Relaxed structures: amorphous SiO2/HfO2 with an oxide layer of 75% B and 25% Sr

Each slab has the added oxide between SiO2 below and HfO2 above. Learned potentials melted, quenched and relaxed it. DFT then relaxed only its middle, for up to 12 steps.

A slab (B6Hf24O107Si24Sr2), relaxed in r2SCAN:
163
Lattice="10.5 0 0 0 10.5 0 0 0 29" pbc="T T F"
O 4.412 6.795 5.378
O 7.144 5.593 5.48
O 6.762 8.245 5.518
O 9.366 8.758 5.527
O 7.743 0.365 5.712
O 1.712 7.989 5.709
O 1.966 5.513 5.914
Si 6.051 6.814 5.893
O 9.973 4.476 5.961
Si 2.872 6.86 6.099
Si 7.913 9.271 6.107
O 7.751 3.126 6.257
Si 8.308 4.665 6.283
Si 0.274 8.526 6.346
O 5.55 1.588 6.388
Si 7.18 1.645 6.587
Si 0.908 4.649 6.82
O 0.64 10.018 6.838
O 3.124 0.401 6.939
O 1.903 3.441 7.343
Si 4.538 0.977 7.506
O 5.881 6.712 7.505
O 10.245 7.582 7.546
O 8.402 5.485 7.681
O 3.268 7.054 7.677
Si 1.796 0.036 7.809
O 7.734 9.245 7.756
O 4.245 4.676 7.881
O 7.498 1.3 8.165
O 0.429 5.288 8.253
Si 4.544 6.226 8.263
Si 9.655 6.299 8.331
Si 3.195 3.532 8.355
O 5.365 10.351 8.356
O 4.045 2.17 8.464
O 1.057 1.199 8.703
Si 6.973 10.341 8.714
O 2.264 9.379 8.854
O 4.962 6.381 9.801
O 2.833 3.986 9.873
O 9.214 6.65 9.863
O 7.28 10.103 10.249
Si 0.581 1.121 10.274
Si 2.375 9.477 10.461
O 9.753 0.297 10.713
O 0.408 2.646 10.688
O 3.895 9.127 10.905
O 1.894 0.436 10.979
O 7.193 5.554 11.238
Si 5.614 6.005 11.219
O 1.347 8.433 11.168
Si 8.203 0.498 11.294
Si 3.03 4.692 11.298
Si 8.806 6.013 11.306
O 2.645 6.258 11.32
O 7.788 2.007 11.38
O 9.827 4.788 11.575
O 4.66 4.716 11.731
Si 0.372 3.597 11.961
O 5.437 7.3 12.151
Si 1.923 7.373 12.229
O 1.937 4.024 12.286
Si 4.459 8.576 12.325
O 8.988 6.982 12.608
O 7.908 10.205 12.723
Sr 6.657 3.275 12.921
O 3.085 8.125 13.138
O 5.216 9.762 13.074
O 0.787 6.807 13.181
O 10.348 2.865 13.293
B 9.979 7.011 13.566
Si 6.655 10.202 13.755
O 6.348 1.185 14.327
O 6.906 5.475 14.288
B 10.129 3.605 14.449
O 8.862 4.143 14.467
O 5.077 3.688 14.94
O 9.75 7.197 14.896
O 6.916 9.101 14.925
B 7.807 4.81 15.065
O 2.981 1.565 15.288
O 0.598 3.818 15.317
O 5.026 7.525 15.253
B 6.308 8.007 15.503
Hf 4.957 1.822 15.786
Hf 5.394 5.482 15.757
Sr 3.084 9.303 15.796
O 1.719 7.045 15.972
O 3.141 5.13 16.117
Hf 2.207 3.059 16.298
O 7.373 4.556 16.338
Si 0.089 7.244 16.312
O 7.034 7.276 16.408
O 5.011 10.48 16.602
B 2.473 6.142 16.704
O 10.468 8.669 17.05
O 6.416 2.046 17.267
O 10.225 6.024 17.297
O 3.937 2.763 17.418
O 1.076 2.267 17.631
O 5.503 5.545 17.816
Hf 6.636 0.134 17.96
O 2.582 6.268 18.074
Hf 7.146 3.713 18.203
O 2.581 8.718 18.217
O 5.804 8.82 18.323
O 8.509 10.174 18.289
Hf 7.051 7.118 18.432
O 8.64 2.582 18.67
O 8.086 5.33 18.923
B 2.284 7.513 18.934
Hf 10.064 9.186 18.961
Hf 10.432 2.196 19.226
Hf 9.983 5.801 19.272
O 8.808 7.634 19.323
Hf 4.187 2.265 19.416
O 3.233 0.548 19.53
Hf 4.253 5.564 19.491
Hf 4.144 9.311 19.474
O 0.906 7.423 19.566
O 5.801 0.556 19.712
O 5.819 3.758 19.75
O 0.434 0.327 19.784
O 3.202 3.927 19.782
O 0.423 4.062 19.788
O 5.858 7.013 19.959
O 3.293 7.387 19.956
O 4.689 2.153 21.492
O 9.943 2.151 21.468
O 9.941 5.65 21.468
O 4.688 5.652 21.491
O 4.688 9.151 21.492
O 9.941 9.15 21.468
O 1.971 2.144 21.677
O 7.216 2.154 21.676
O 1.97 5.646 21.675
O 7.215 5.651 21.676
O 1.971 9.147 21.678
O 7.213 9.152 21.678
Hf 0.856 0.396 21.956
Hf 6.101 0.403 21.973
Hf 0.856 3.896 21.953
Hf 6.101 3.901 21.974
Hf 0.856 7.397 21.953
Hf 6.101 7.4 21.974
Hf 3.436 2.145 23.075
Hf 8.693 2.151 23.056
Hf 3.435 5.646 23.073
Hf 8.693 5.65 23.055
Hf 3.436 9.146 23.075
Hf 8.692 9.15 23.056
O 4.731 0.399 23.448
O 9.984 0.401 23.424
O 4.731 3.899 23.449
O 9.986 3.897 23.424
O 4.731 7.397 23.448
O 9.985 7.401 23.423
O 2.288 0.395 23.496
O 7.545 0.404 23.491
O 2.288 3.896 23.491
O 7.546 3.903 23.492
O 2.288 7.395 23.491
O 7.546 7.4 23.49

A slab (B6Hf24O107Si24Sr2), relaxed in r2SCAN:
163
Lattice="10.5 0 0 0 10.5 0 0 0 29" pbc="T T F"
O 4.008 6.889 5.386
O 0.987 2.714 5.524
O 1.86 5.415 5.512
O 1.375 8.033 5.569
O 0.278 0.039 5.716
O 5.607 4.732 5.756
O 6.736 7.254 5.77
O 9.162 8.438 5.924
Si 2.464 6.873 5.982
O 5.872 1.86 6.107
Si 0.933 4.253 6.145
Si 5.41 6.345 6.08
Si 0.179 8.973 6.223
O 9.908 4.815 6.251
Si 1.073 1.298 6.375
O 6.916 9.828 6.369
O 2.594 0.757 6.596
Si 6.163 3.413 6.573
O 7.766 3.491 6.592
Si 7.649 8.38 6.561
Si 6.219 0.589 7.104
Si 8.824 4.387 7.391
O 2.664 7.051 7.602
O 1.383 4.031 7.675
O 5.21 6.527 7.678
O 4.829 0.07 7.8
O 0.377 8.959 7.821
O 0.527 1.597 7.905
Si 3.307 0.58 8.052
O 5.564 3.476 8.074
O 8.032 5.595 8.071
O 7.292 1.156 8.216
O 7.77 8.082 8.172
Si 3.836 6.4 8.529
O 9.531 3.603 8.632
O 3.392 2.081 8.674
Si 0.557 3.048 8.654
O 3.46 4.846 8.652
Si 4.21 3.451 8.938
O 2.446 10.055 9.014
Si 7.97 6.81 9.145
Si 1.121 9.186 9.22
Si 7.021 0.846 9.822
O 4.148 7.145 9.927
O 1.353 7.763 9.944
O 9.371 6.843 9.952
O 1.2 3.008 10.145
O 5.609 0.095 10.245
O 6.771 6.738 10.247
O 0.216 10.011 10.23
O 8.148 10.297 10.289
O 4.676 3.513 10.456
O 7.055 2.19 10.751
Si 0.284 6.857 10.75
O 0.996 5.429 10.864
Si 5.365 7.044 11.008
Si 9.494 10.369 11.162
Si 1.314 3.976 11.464
O 9.739 1.374 11.633
Si 5.243 10.123 11.766
Si 4.447 4.178 11.887
O 4.966 5.738 11.943
O 5.458 8.464 11.855
O 2.825 4.005 12.165
O 3.704 10.408 12.199
O 0.044 7.361 12.255
Si 6.714 2.178 12.355
O 9.337 9.409 12.442
O 0.161 3.59 12.541
O 6.212 0.631 12.681
O 5.446 3.192 12.79
Si 9.681 2.337 12.914
B 9.822 8.246 13.002
O 8.076 2.646 13.126
B 3.155 0.165 13.473
O 1.841 0.663 13.457
O 10.308 1.607 14.212
O 9.601 8.024 14.301
B 0.841 0.713 14.408
O 3.858 0.019 14.591
O 4.297 5.309 15.071
Sr 4.408 2.47 15.348
Sr 4.401 8.175 15.354
O 8.071 0.281 15.498
B 5.705 5.327 15.532
O 0.779 10.396 15.508
O 6.278 4.102 15.702
O 6.255 6.564 15.679
B 3.168 5.325 15.92
Hf 9.284 9.183 15.871
O 2.644 4.12 16.306
O 2.667 6.54 16.325
B 8.379 0.901 16.656
O 8.062 8.401 17.157
O 7.984 2.035 17.259
O 9.339 0.171 17.429
O 0.13 8.642 17.392
O 5.304 2.239 17.484
O 5.285 8.441 17.492
Hf 1.137 0.168 17.644
O 0.206 2.081 17.599
O 8.037 5.343 17.604
O 5.399 5.321 17.744
O 0.483 5.371 17.75
Hf 6.775 3.669 17.776
Hf 6.763 6.99 17.803
O 2.64 1.516 17.917
Hf 1.457 3.539 17.964
Hf 1.465 7.205 17.952
O 2.552 9.162 18.018
Hf 4.264 1.939 19.095
Hf 9.383 5.357 19.146
Hf 4.242 8.746 19.106
Hf 9.239 1.756 19.153
O 3.018 3.749 19.195
O 3.004 6.901 19.172
Hf 9.172 8.961 19.152
O 8.244 3.531 19.304
Hf 4.249 5.333 19.312
O 8.209 7.158 19.369
O 0.336 0.058 19.525
O 4.948 0.09 19.547
O 8.163 0.093 19.622
O 5.567 3.587 19.648
O 0.257 7.163 19.611
O 0.265 3.624 19.657
O 5.539 7.09 19.656
O 4.353 1.845 21.298
O 9.604 1.848 21.287
O 4.353 5.344 21.298
O 9.607 5.35 21.284
O 4.349 8.852 21.298
O 9.603 8.859 21.284
O 1.635 1.849 21.489
O 6.881 1.846 21.492
O 1.636 5.346 21.486
O 6.881 5.349 21.484
O 6.879 8.849 21.485
O 1.632 8.851 21.491
Hf 0.519 0.101 21.771
Hf 5.765 0.098 21.781
Hf 0.521 3.597 21.769
Hf 5.768 3.597 21.778
Hf 0.522 7.098 21.767
Hf 5.767 7.098 21.779
Hf 3.105 1.846 22.884
Hf 8.359 1.847 22.874
Hf 3.104 5.344 22.882
Hf 8.357 5.349 22.869
Hf 3.103 8.848 22.884
Hf 8.356 8.849 22.87
O 9.652 0.101 23.247
O 9.652 3.6 23.24
O 9.654 7.101 23.237
O 1.957 0.099 23.305
O 4.401 0.097 23.259
O 7.211 0.096 23.303
O 1.957 3.598 23.305
O 4.401 3.593 23.254
O 7.212 3.601 23.299
O 1.959 7.095 23.3
O 4.402 7.096 23.254
O 7.213 7.1 23.298

A slab (B6Hf24O107Si24Sr2), relaxed in r2SCAN:
163
Lattice="10.5 0 0 0 10.5 0 0 0 29" pbc="T T F"
O 7.545 0.778 5.326
O 10.329 0.141 5.442
O 1.851 8.677 5.554
O 4.796 1.503 5.67
O 2.276 0.732 5.82
O 6.737 3.185 5.838
O 2.401 5.958 5.772
O 8.548 8.969 6.049
Si 8.825 0.057 6.054
Si 6.364 1.635 6.083
O 4.416 7.71 6.055
Si 1.202 10.078 6.147
O 6.147 5.694 6.25
Si 2.773 7.508 6.207
O 2.776 3.269 6.33
Si 3.366 1.736 6.437
Si 2.027 4.667 6.74
O 0.393 4.509 6.786
Si 6.69 4.343 6.95
O 9.346 6.672 6.99
Si 5.548 6.995 7.011
Si 8.456 7.984 7.315
O 8.212 4.478 7.493
O 6.854 7.806 7.523
O 8.913 0.657 7.587
Si 9.656 5.201 7.601
O 6.475 1.238 7.665
O 0.888 9.844 7.738
O 2.497 7.604 7.807
O 3.584 1.217 7.952
O 5.593 3.934 8.093
O 2.55 5.073 8.228
O 4.798 6.534 8.372
Si 7.773 1.135 8.649
O 9.142 8.653 8.62
Si 3.217 6.475 8.718
Si 0.05 9.358 9.04
O 10.115 5.268 9.149
O 8.236 2.534 9.324
Si 3.925 1.073 9.499
Si 5.314 3.679 9.671
O 7.423 0.183 9.908
O 5.144 2.075 9.885
O 0.84 8.25 9.946
O 10.324 0.073 10.095
O 4.34 10.096 10.06
O 2.578 1.504 10.309
O 3.93 4.227 10.296
O 3.058 6.79 10.262
O 6.61 4.311 10.421
Si 7.848 3.297 10.727
Si 10.341 5.021 10.728
O 1.353 4.495 11.037
O 9.194 4.012 11.254
Si 7.325 0.605 11.499
Si 2.884 4.277 11.538
O 10.163 6.442 11.492
Si 0.546 7.788 11.474
Si 10.234 0.037 11.733
O 7.159 2.205 11.687
Si 4.581 9.815 11.667
Si 3.301 7.043 11.835
Si 2.432 1.403 11.926
O 4.391 8.226 12.012
O 6.076 10.264 12.09
O 8.758 0.393 12.19
O 0.911 1.006 12.302
O 10.382 9.011 12.269
O 3.482 0.266 12.43
O 3.472 5.527 12.445
O 1.871 7.552 12.386
O 2.86 2.912 12.463
O 7.78 7.15 14.056
O 7.853 4.829 14.408
O 7.939 1.995 14.495
B 7.222 8.329 14.461
O 7.882 9.476 14.477
B 8.4 6.077 14.661
O 5.981 3.388 14.844
O 5.841 8.28 14.823
B 6.669 2.168 14.926
O 3.393 8.79 14.91
B 6.653 4.624 15.031
B 4.603 8.543 14.967
Sr 1.045 7.807 15.219
Sr 3.522 3.837 15.424
O 9.506 6.213 15.441
O 10.28 0.14 15.493
O 6.108 1.084 15.571
Hf 8.306 0.46 15.753
O 6.055 5.567 15.768
O 2.426 6.007 15.792
O 1.758 1.417 16.137
B 0.88 0.376 16.215
O 7.409 9.75 17.217
O 1.264 9.896 17.177
O 7.871 1.739 17.391
O 4.359 2.07 17.377
O 0.853 4.559 17.439
O 7.887 4.525 17.486
O 4.221 4.678 17.528
Hf 9.594 5.709 17.491
O 4.435 7.165 17.507
O 4.389 9.979 17.519
Hf 6.042 0.844 17.732
Hf 2.631 6.038 17.744
O 0.507 7.24 17.729
Hf 2.854 0.768 17.768
Hf 6.163 5.994 17.818
O 8.104 7.073 17.877
Hf 8.001 3.147 18.943
Hf 7.736 8.762 18.939
Hf 4.351 3.407 19.037
Hf 4.399 8.562 18.997
Hf 0.946 8.791 18.975
O 9.785 2.246 19.075
O 2.485 2.256 19.052
Hf 0.815 3.445 19.097
O 6.117 2.261 19.204
O 2.595 7.569 19.164
O 6.112 7.518 19.276
O 6.007 4.789 19.44
O 9.637 4.857 19.447
O 9.601 9.528 19.369
O 2.562 10.077 19.45
O 2.598 4.782 19.506
O 6.115 10.063 19.456
O 0.847 3.609 21.131
O 4.348 3.609 21.129
O 7.851 3.611 21.127
O 0.84 8.86 21.124
O 4.349 8.859 21.124
O 7.859 8.861 21.124
O 0.847 0.887 21.318
O 4.349 0.884 21.32
O 7.85 0.887 21.315
O 0.846 6.135 21.32
O 4.347 6.134 21.321
O 7.848 6.136 21.316
Hf 2.595 5.019 21.614
Hf 6.098 5.02 21.611
Hf 9.596 5.018 21.611
Hf 2.596 10.273 21.607
Hf 6.101 10.272 21.605
Hf 9.598 10.268 21.609
Hf 0.847 2.353 22.713
Hf 4.349 2.356 22.71
Hf 7.85 2.354 22.709
Hf 0.845 7.607 22.708
Hf 4.348 7.606 22.707
Hf 7.85 7.606 22.707
O 2.598 1.207 23.135
O 6.099 1.207 23.134
O 9.598 1.203 23.136
O 2.598 3.649 23.087
O 6.1 3.648 23.082
O 9.594 3.646 23.085
O 2.596 6.46 23.136
O 6.098 6.458 23.134
O 9.595 6.455 23.136
O 2.594 8.899 23.075
O 6.101 8.899 23.076
O 9.599 8.898 23.087

A slab (B6Hf24O107Si24Sr2), relaxed in r2SCAN:
163
Lattice="10.5 0 0 0 10.5 0 0 0 29" pbc="T T F"
O 3.939 5.173 5.382
O 6.318 6.711 5.359
O 8.316 8.392 5.538
O 1.421 1.264 5.613
O 9.181 1.003 5.679
O 1.202 4.577 5.678
O 3.978 0.631 5.814
O 5.67 9.144 5.846
O 0.269 9.429 5.814
O 8.992 4.563 5.876
O 10.44 6.802 5.886
O 6.534 1.057 6.038
Si 5.37 5.598 6.051
Si 6.825 8.054 6.121
Si 0.126 0.5 6.197
O 6.305 4.277 6.207
Si 9.786 8.22 6.244
Si 2.709 4.539 6.27
Si 10.389 5.257 6.359
Si 5.329 0.082 6.489
Si 2.78 1.459 6.482
O 3.137 3.019 6.567
Si 7.97 1.132 6.761
Si 7.769 4.099 6.866
O 8.038 2.604 7.396
O 4.993 6.322 7.452
O 2.613 5.385 7.654
O 7.034 8.044 7.75
O 0.086 0.824 7.809
O 9.595 8.329 7.86
O 8.042 10.459 7.873
O 2.591 0.856 7.983
O 10.423 5.112 7.993
O 5.168 0.045 8.112
O 7.86 4.992 8.216
Si 8.206 8.943 8.438
Si 3.793 6.082 8.495
Si 1.27 0.757 8.91
Si 9.235 4.966 9.085
O 3.442 7.408 9.337
O 4.243 4.787 9.409
O 1.082 2.192 9.643
Si 5.118 0.523 9.686
O 4.473 2.077 9.963
O 9.23 3.636 10.004
O 8.29 8.914 10.037
O 1.283 10.073 9.956
O 9.297 6.209 10.123
O 6.554 0.744 10.415
O 4.461 9.694 10.395
Si 4.151 3.611 10.487
Si 3.764 8.244 10.724
O 6.882 6.027 11.046
Si 1.451 2.381 11.174
O 2.664 3.486 11.213
Si 8.425 6.15 11.493
Si 8.845 9.032 11.544
Si 9.199 3.384 11.611
O 4.604 7.13 11.593
O 2.472 8.634 11.606
O 4.964 4.332 11.747
Si 1.438 9.909 11.697
O 2.013 1.02 11.849
O 10.365 9.425 11.844
Si 7.119 0.959 11.933
O 8.134 2.237 11.94
O 0.209 2.948 12.04
Si 5.569 5.88 11.985
O 8.883 4.825 12.322
O 8.725 7.551 12.281
O 7.942 10.107 12.328
O 5.918 1.113 12.982
O 6.089 5.999 13.503
Sr 3.279 3.154 13.642
O 1.427 9.808 13.576
B 2.237 0.018 14.43
B 5.969 1.201 14.43
B 6.088 5.098 14.578
Sr 10.28 8.256 14.625
O 4.978 4.298 14.745
O 1.963 1.288 14.864
O 4.607 1.677 14.948
O 3.422 9.909 14.906
O 6.989 1.968 14.986
O 5.758 10.364 15.201
O 2.095 3.991 15.502
O 7.077 4.857 15.453
O 1.996 7.471 15.489
B 4.367 0.374 15.579
O 8.101 8.158 15.994
Hf 5.996 3.207 16.23
O 9.036 0.154 16.368
Hf 1.945 5.705 16.455
Hf 3.487 8.371 16.605
Hf 2.24 2.249 16.677
Hf 7.145 10.034 16.717
O 3.816 0.503 16.897
O 0.022 6.135 16.966
O 3.842 6.35 16.96
B 10.146 10.27 17.018
O 4.069 3.188 17.213
O 5.391 8.745 17.236
O 0.69 0.605 17.289
O 10.285 8.901 17.403
O 6.29 1.377 17.564
Hf 8.77 7.324 17.601
O 0.727 3.207 17.662
O 6.181 4.543 17.984
O 8.562 5.075 18.108
B 7.232 5.348 18.283
O 2.493 8.551 18.255
O 2.111 5.248 18.517
O 7.672 9.105 18.47
O 7.054 6.687 18.596
Hf 4.605 1.463 18.727
Hf 4.18 5.025 18.728
O 2.52 1.652 18.795
Hf 0.056 4.848 18.795
Hf 0.613 1.63 19.167
Hf 5.873 8.401 19.182
Hf 0.814 8.592 19.222
O 10.151 6.943 19.468
O 4.65 6.777 19.626
O 4.85 10.163 19.623
O 9.956 3.206 19.737
O 4.531 3.286 19.694
O 10.355 10.287 19.666
O 0.793 1.513 21.307
O 6.043 1.514 21.309
O 0.793 5.022 21.305
O 6.043 5.019 21.309
O 0.795 8.52 21.306
O 6.044 8.52 21.309
O 3.516 1.523 21.503
O 8.765 1.524 21.502
O 3.516 5.022 21.503
O 8.765 5.023 21.501
O 3.516 8.522 21.502
O 8.767 8.521 21.502
Hf 4.63 3.273 21.795
Hf 9.879 3.274 21.792
Hf 4.631 6.774 21.792
Hf 9.882 6.772 21.79
Hf 4.632 10.272 21.792
Hf 9.882 10.273 21.79
Hf 2.045 1.52 22.891
Hf 7.296 1.52 22.893
Hf 2.045 5.021 22.891
Hf 7.296 5.021 22.893
Hf 2.045 8.521 22.891
Hf 7.297 8.521 22.892
O 0.753 3.274 23.261
O 3.193 3.271 23.319
O 6.003 3.271 23.267
O 8.444 3.273 23.319
O 0.752 6.774 23.263
O 3.193 6.771 23.317
O 6.003 6.775 23.265
O 8.445 6.77 23.317
O 0.752 10.272 23.263
O 3.193 10.272 23.316
O 6.003 10.273 23.265
O 8.444 10.271 23.315

A slab (B6Hf24O107Si24Sr2), relaxed in r2SCAN:
163
Lattice="10.5 0 0 0 10.5 0 0 0 29" pbc="T T F"
O 1.486 5.811 5.197
O 1.448 0.438 5.491
O 2.027 2.975 5.453
O 0.643 8.482 5.554
O 9.312 0.175 5.872
O 3.98 1.221 5.868
Si 1.259 4.335 5.91
O 6.756 0.891 6.034
O 10.128 4.132 5.95
Si 1.515 7.2 6.106
O 5.111 9.277 6.115
Si 0.287 9.986 6.113
Si 2.407 1.551 6.187
O 3.102 7.544 6.32
Si 5.26 0.381 6.439
Si 8.188 0.898 6.846
Si 4.492 8.036 6.998
O 7.865 5.227 7.127
O 8.543 2.497 7.173
Si 9.067 4.085 7.205
O 5.612 6.841 7.194
O 1.867 4.511 7.414
O 0.76 6.857 7.512
O 0.387 9.993 7.736
O 2.063 1.444 7.817
O 5.217 0.581 8.04
Si 6.961 6.324 7.992
O 8.077 10.421 8.191
Si 0.943 5.465 8.334
O 7.754 7.709 8.425
O 10.018 4.666 8.456
O 4.125 8.691 8.455
Si 0.948 0.635 8.737
Si 7.731 9.169 9.145
Si 4.861 9.972 9.148
O 10.304 1.724 9.229
O 6.682 5.408 9.358
O 1.654 5.895 9.707
O 6.259 9.436 9.802
O 1.432 0.064 10.149
O 8.377 3.392 10.221
O 8.787 9.152 10.332
O 3.973 10.452 10.342
Si 9.749 2.515 10.568
Si 7.188 4.461 10.62
O 2.52 8.305 10.707
Si 1.59 7.006 10.88
Si 2.611 9.885 10.996
O 0.04 7.398 11.082
O 0.517 3.393 11.154
O 5.876 3.721 11.3
Si 9.406 8.409 11.621
O 9.29 1.481 11.704
O 3.207 3.905 11.683
O 7.848 5.43 11.716
O 4.339 1.617 12.151
Si 4.607 3.217 12.186
O 2.182 6.308 12.197
Si 1.726 3.457 12.258
O 8.26 7.627 12.452
O 10.005 9.579 12.542
O 2.804 10.274 12.546
B 7.823 6.345 12.726
O 2.005 2.022 12.922
Si 9.195 0.459 12.965
B 3.142 1.149 12.97
B 1.358 5.904 13.202
Sr 5.535 9.931 13.193
O 7.696 0.158 13.415
O 1.214 4.562 13.404
O 4.794 3.461 13.832
O 0.71 6.917 13.867
O 7.377 6.049 13.957
O 10.063 1.025 14.226
O 3.712 1.055 14.343
O 5.769 7.907 14.944
Si 4.232 2.459 14.996
Si 0.48 7.464 15.361
O 7.208 3.98 15.566
O 0.202 9.039 15.727
Hf 6.716 6.094 15.795
B 7.814 2.937 15.882
O 3.077 3.146 15.887
O 9.736 6.594 15.916
Hf 10 0.437 16.047
B 5.896 8.653 16.036
O 5.376 1.945 16.098
O 1.878 7.118 16.168
O 5.187 9.84 16.168
O 8.497 1.943 16.267
O 4.846 5.642 16.262
O 1.135 1.088 16.834
O 1.042 4.498 17.025
O 6.781 8.192 17.003
Si 5.237 0.688 17.098
Hf 3.12 5.822 17.124
Hf 1.948 2.848 17.486
O 7.821 5.532 17.546
Hf 9.977 5.711 17.644
Sr 2.247 9.272 17.551
O 3.881 0.735 18.045
O 9.182 0.038 18.094
O 3.715 7.37 18.202
O 6.347 0.482 18.272
O 3.316 4.143 18.376
O 9.052 7.699 18.416
Hf 7.694 9.192 18.585
O 9.453 3.989 18.788
O 0.835 6.487 18.886
O 0.577 2.261 19.209
Hf 7.544 4.835 19.379
B 9.877 2.916 19.494
O 6.277 3.318 19.482
O 0.847 9.364 19.643
O 5.911 5.934 19.655
O 6.099 9.03 19.834
Hf 4.847 0.397 19.942
Hf 10.146 0.395 19.884
Hf 4.541 4.088 19.99
Hf 4.669 7.489 19.965
Hf 10.229 7.638 20.011
O 9.022 2.235 20.342
O 3.851 2.197 20.431
O 3.644 9.398 20.375
O 8.802 9.397 20.427
O 3.547 5.858 20.541
O 8.799 6.014 20.468
O 4.839 0.58 22.099
O 10.086 0.589 22.087
O 4.843 4.082 22.096
O 10.088 4.087 22.09
O 4.843 7.574 22.102
O 10.091 7.583 22.091
O 2.312 0.575 22.283
O 7.559 0.59 22.291
O 2.313 4.074 22.285
O 7.561 4.092 22.296
O 2.317 7.573 22.29
O 7.561 7.586 22.294
Hf 3.429 2.326 22.576
Hf 8.674 2.339 22.576
Hf 3.431 5.823 22.58
Hf 8.677 5.838 22.58
Hf 3.429 9.326 22.581
Hf 8.674 9.339 22.574
Hf 0.839 0.577 23.671
Hf 6.091 0.585 23.684
Hf 0.84 4.075 23.674
Hf 6.09 4.085 23.686
Hf 0.841 7.575 23.675
Hf 6.092 7.582 23.689
O 10.047 2.335 24.047
O 10.043 9.338 24.045
O 1.988 2.323 24.098
O 4.796 2.334 24.053
O 7.239 2.336 24.106
O 1.986 5.822 24.099
O 4.793 5.826 24.062
O 7.238 5.838 24.112
O 10.045 5.833 24.053
O 1.984 9.325 24.098
O 4.793 9.332 24.06
O 7.236 9.336 24.104

A slab (B6Hf24O107Si24Sr2), relaxed in r2SCAN:
163
Lattice="10.5 0 0 0 10.5 0 0 0 29" pbc="T T F"
O 3.78 10.468 5.276
O 1.109 0.936 5.355
O 6.567 9.819 5.535
O 9.047 0.356 5.565
O 8.426 7.992 5.693
Si 2.573 0.771 6.035
Si 8.095 9.594 6.067
Si 10.237 1.318 6.19
O 10.096 2.97 6.2
O 6.473 6.124 6.192
Si 5.128 10.182 6.2
O 3.135 2.263 6.374
O 8.878 5.301 6.439
Si 7.968 6.648 6.549
O 5.051 3.951 6.719
O 5.435 1.147 6.882
O 4.681 8.892 7.085
Si 4.541 2.48 7.17
Si 9.962 4.317 7.162
Si 5.628 5.337 7.342
O 0.673 5.413 7.441
O 2.347 10.496 7.471
O 10.433 0.871 7.744
O 8.275 9.634 7.68
O 2.32 7.533 7.86
O 4.578 6.407 7.95
O 7.896 7.128 8.118
Si 3.906 7.888 8.099
Si 0.96 6.769 8.335
O 10.276 7.886 8.323
O 6.603 4.826 8.541
Si 1.273 0.52 8.575
O 9.624 3.639 8.609
Si 8.754 8.41 8.632
O 4.354 2.448 8.777
O 1.839 1.882 9.265
O 4.055 8.494 9.568
Si 3.151 2.642 9.822
O 1.056 9.996 9.827
O 1.204 6.318 9.874
Si 9.037 3.444 10.114
O 2.729 4.172 10.142
Si 6.854 5.418 10.059
O 8.444 8.644 10.158
O 8.019 2.163 10.304
O 6.649 6.97 10.404
O 8.326 4.856 10.478
O 6.673 10.17 10.647
Si 2.248 5.545 10.827
O 5.784 4.593 10.991
O 3.737 1.964 11.147
Si 3.937 8.05 11.12
Si 6.918 8.508 11.066
O 10.271 3.269 11.188
O 3.506 6.466 11.233
Si 7.339 0.999 11.261
Si 1.301 9.718 11.409
O 2.584 8.783 11.71
O 5.323 8.429 11.812
O 10.467 9.008 12.081
O 8.596 0.53 12.233
O 1.506 0.569 12.241
O 6.184 1.663 12.213
O 1.319 5.247 12.166
B 5.827 4.395 12.328
Si 4.659 2.147 12.455
Si 0.492 3.865 12.499
O 7.831 8.463 12.492
Si 9.017 9.546 12.688
O 4.798 3.698 12.925
O 6.92 4.748 13.065
O 1.552 2.895 13.202
Si 2.121 1.391 13.484
O 3.752 1.382 13.566
O 9.857 4.418 13.564
Sr 10.379 6.963 13.795
O 9.367 9.484 14.292
B 7.065 4.93 14.412
B 9.267 3.724 14.644
O 1.597 0.837 14.893
O 8.03 4.159 15.084
O 6.352 5.876 15.053
O 9.95 2.768 15.263
B 8.571 9.708 15.425
O 7.478 9.017 15.734
O 9.008 6.727 15.882
O 0.83 6.632 15.955
O 9.024 0.224 16.262
Hf 0.362 1.325 16.345
Hf 7.059 7.122 16.401
B 10.155 6.283 16.518
Sr 3.047 7.272 17.169
O 5.653 7.773 17.626
O 0.914 10.197 17.58
O 1.729 2.247 17.671
O 9.937 5.461 17.664
O 4.558 5.237 17.811
O 9.658 2.21 17.92
O 7.173 2.274 17.934
O 7.315 5.713 17.872
O 3.808 9.448 17.897
O 4.287 2.131 17.986
O 1.967 5.397 17.976
Hf 8.293 0.561 18.209
Hf 8.284 3.995 18.27
Hf 2.949 0.584 18.382
Hf 3.154 3.896 18.357
O 8.797 8.972 18.457
O 6.623 0.18 19.185
O 1.371 7.628 19.183
Hf 5.732 5.803 19.303
B 8.346 7.986 19.34
Hf 5.315 9.025 19.282
Hf 5.703 2.18 19.43
Hf 0.617 5.691 19.367
Hf 0.352 9.271 19.369
Hf 0.46 2.248 19.533
O 6.84 4.004 19.662
O 7.069 7.723 19.674
O 1.649 3.837 19.828
O 9.582 3.98 19.842
O 1.57 0.485 19.858
O 4.275 0.463 19.947
O 9.474 0.554 19.87
O 4.385 7.34 19.931
O 9.436 7.345 19.918
O 4.36 3.876 19.962
O 0.228 2.182 21.567
O 5.481 2.182 21.572
O 0.231 5.678 21.565
O 5.481 5.683 21.573
O 0.23 9.179 21.567
O 5.484 9.179 21.571
O 2.956 2.184 21.769
O 8.201 2.183 21.76
O 2.954 5.685 21.767
O 8.204 5.685 21.76
O 2.953 9.186 21.768
O 8.205 9.183 21.761
Hf 9.319 0.434 22.048
Hf 9.318 3.934 22.046
Hf 9.32 7.434 22.047
Hf 4.069 0.434 22.06
Hf 4.07 3.936 22.057
Hf 4.068 7.436 22.059
Hf 1.482 2.183 23.153
Hf 6.735 2.181 23.154
Hf 1.482 5.681 23.153
Hf 6.737 5.684 23.154
Hf 1.48 9.182 23.154
Hf 6.737 9.18 23.154
O 0.189 0.433 23.522
O 5.443 0.432 23.529
O 0.189 3.934 23.521
O 5.442 3.936 23.529
O 0.188 7.434 23.522
O 5.442 7.438 23.529
O 2.629 0.434 23.584
O 7.885 0.432 23.576
O 2.63 3.934 23.581
O 7.883 3.934 23.573
O 2.628 7.434 23.582
O 7.885 7.432 23.577
